Relaxed structures: CsCaCl3

In CsCaCl3, a fraction x of the Cl atoms was replaced by Br. Every composition used one cell of 10 atoms with 6 of these sites, and the atoms and the lattice relaxed.

CsCaCl3 (P4/mbm), relaxed in r2SCAN (our DFT code):
{"group": "P4/mbm", "cell": {"a": 7.647, "c": 5.414}, "sites": [["Ca", "2a", 0, 0, 0], ["Cl", "2b", 0, 0, 0.5], ["Cl", "4g", 0.2383, 0.7383, 0], ["Cs", "2c", 0, 0.5, 0.5]]}

CsCaCl3 (P4/mbm), relaxed in r2SCAN+D4+SOC (our DFT code):
{"group": "P4/mbm", "cell": {"a": 7.62, "c": 5.393}, "sites": [["Ca", "2a", 0, 0, 0], ["Cl", "2b", 0, 0, 0.5], ["Cl", "4g", 0.2405, 0.7405, 0], ["Cs", "2c", 0, 0.5, 0.5]]}

CsCaCl3 (P4/mbm), relaxed in PBEsol+D3(BJ) (SIESTA):
{"group": "P4/mbm", "cell": {"a": 7.356, "c": 5.308}, "sites": [["Ca", "2a", 0, 0, 0], ["Cl", "2b", 0, 0, 0.5], ["Cl", "4g", 0.2097, 0.7097, 0], ["Cs", "2c", 0, 0.5, 0.5]]}

CsCaBrCl2 (P4/mbm), relaxed in PBEsol (our DFT code):
{"group": "P4/mbm", "cell": {"a": 7.478, "c": 5.722}, "sites": [["Br", "2b", 0, 0, 0.5], ["Ca", "2a", 0, 0, 0], ["Cl", "4g", 0.2032, 0.7032, 0], ["Cs", "2c", 0, 0.5, 0.5]]}

CsCaBrCl2 (P4/mbm), relaxed in PBEsol+D3(BJ) (SIESTA):
{"group": "P4/mbm", "cell": {"a": 7.253, "c": 5.675}, "sites": [["Br", "2b", 0, 0, 0.5], ["Ca", "2a", 0, 0, 0], ["Cl", "4g", 0.1853, 0.6853, 0], ["Cs", "2c", 0, 0.5, 0.5]]}

CsCaBr2Cl (Cmmm), relaxed in PBEsol (our DFT code):
{"group": "Cmmm", "cell": {"a": 10.541, "b": 11.226, "c": 5.715}, "sites": [["Br", "4f", 0.25, 0.25, 0.5], ["Br", "4g", 0.21, 0.5, 0], ["Ca", "4e", 0.25, 0.25, 0], ["Cl", "4i", 0, 0.2071, 0], ["Cs", "2c", 0, 0.5, 0.5], ["Cs", "2d", 0, 0, 0.5]]}

CsCaBr2Cl (Cmmm), relaxed in PBEsol+D3(BJ) (SIESTA):
{"group": "Cmmm", "cell": {"a": 10.202, "b": 10.868, "c": 5.674}, "sites": [["Br", "4f", 0.25, 0.25, 0.5], ["Br", "4g", 0.193, 0.5, 0], ["Ca", "4e", 0.25, 0.25, 0], ["Cl", "4i", 0, 0.1872, 0], ["Cs", "2c", 0, 0.5, 0.5], ["Cs", "2d", 0, 0, 0.5]]}

Cs2Ca2Br5Cl (Amm2), relaxed in PBEsol (our DFT code):
{"group": "Amm2", "cell": {"a": 5.709, "b": 10.845, "c": 11.195}, "sites": [["Br", "2a", 0, 0, 0.7871], ["Br", "4d", 0, 0.2075, 0.4989], ["Br", "4e", 0.5, 0.2414, 0.2513], ["Ca", "4d", 0, 0.2402, 0.2478], ["Cl", "2a", 0, 0, 0.1965], ["Cs", "2b", 0.5, 0, 0.0004], ["Cs", "2b", 0.5, 0, 0.52]]}

Cs2Ca2Br5Cl (Amm2), relaxed in PBEsol+D3(BJ) (SIESTA):
{"group": "Amm2", "cell": {"a": 5.669, "b": 10.462, "c": 10.846}, "sites": [["Br", "2a", 0, 0, 0.7999], ["Br", "4d", 0, 0.1909, 0.4991], ["Br", "4e", 0.5, 0.2368, 0.256], ["Ca", "4d", 0, 0.2378, 0.2473], ["Cl", "2a", 0, 0, 0.171], ["Cs", "2b", 0.5, 0, 0.5268], ["Cs", "2b", 0.5, 0, 0.9975]]}

CsCaBr3 (P4/mbm), relaxed in r2SCAN (our DFT code):
{"group": "P4/mbm", "cell": {"a": 8.021, "c": 5.753}, "sites": [["Br", "2b", 0, 0, 0.5], ["Br", "4g", 0.216, 0.716, 0], ["Ca", "2a", 0, 0, 0], ["Cs", "2c", 0, 0.5, 0.5]]}

CsCaBr3 (P4/mbm), relaxed in PBEsol (our DFT code):
{"group": "P4/mbm", "cell": {"a": 7.903, "c": 5.7}, "sites": [["Br", "2b", 0, 0, 0.5], ["Br", "4g", 0.2085, 0.7085, 0], ["Ca", "2a", 0, 0, 0], ["Cs", "2c", 0, 0.5, 0.5]]}

CsCaBr3 (P4/mbm), relaxed in r2SCAN+D4+SOC (our DFT code):
{"group": "P4/mbm", "cell": {"a": 7.984, "c": 5.733}, "sites": [["Br", "2b", 0, 0, 0.5], ["Br", "4g", 0.2147, 0.7147, 0], ["Ca", "2a", 0, 0, 0], ["Cs", "2c", 0, 0.5, 0.5]]}

CsCaBr3 (P4/mbm), relaxed in PBEsol+D3(BJ) (SIESTA):
{"group": "P4/mbm", "cell": {"a": 7.628, "c": 5.684}, "sites": [["Br", "2b", 0, 0, 0.5], ["Br", "4g", 0.1888, 0.6888, 0], ["Ca", "2a", 0, 0, 0], ["Cs", "2c", 0, 0.5, 0.5]]}
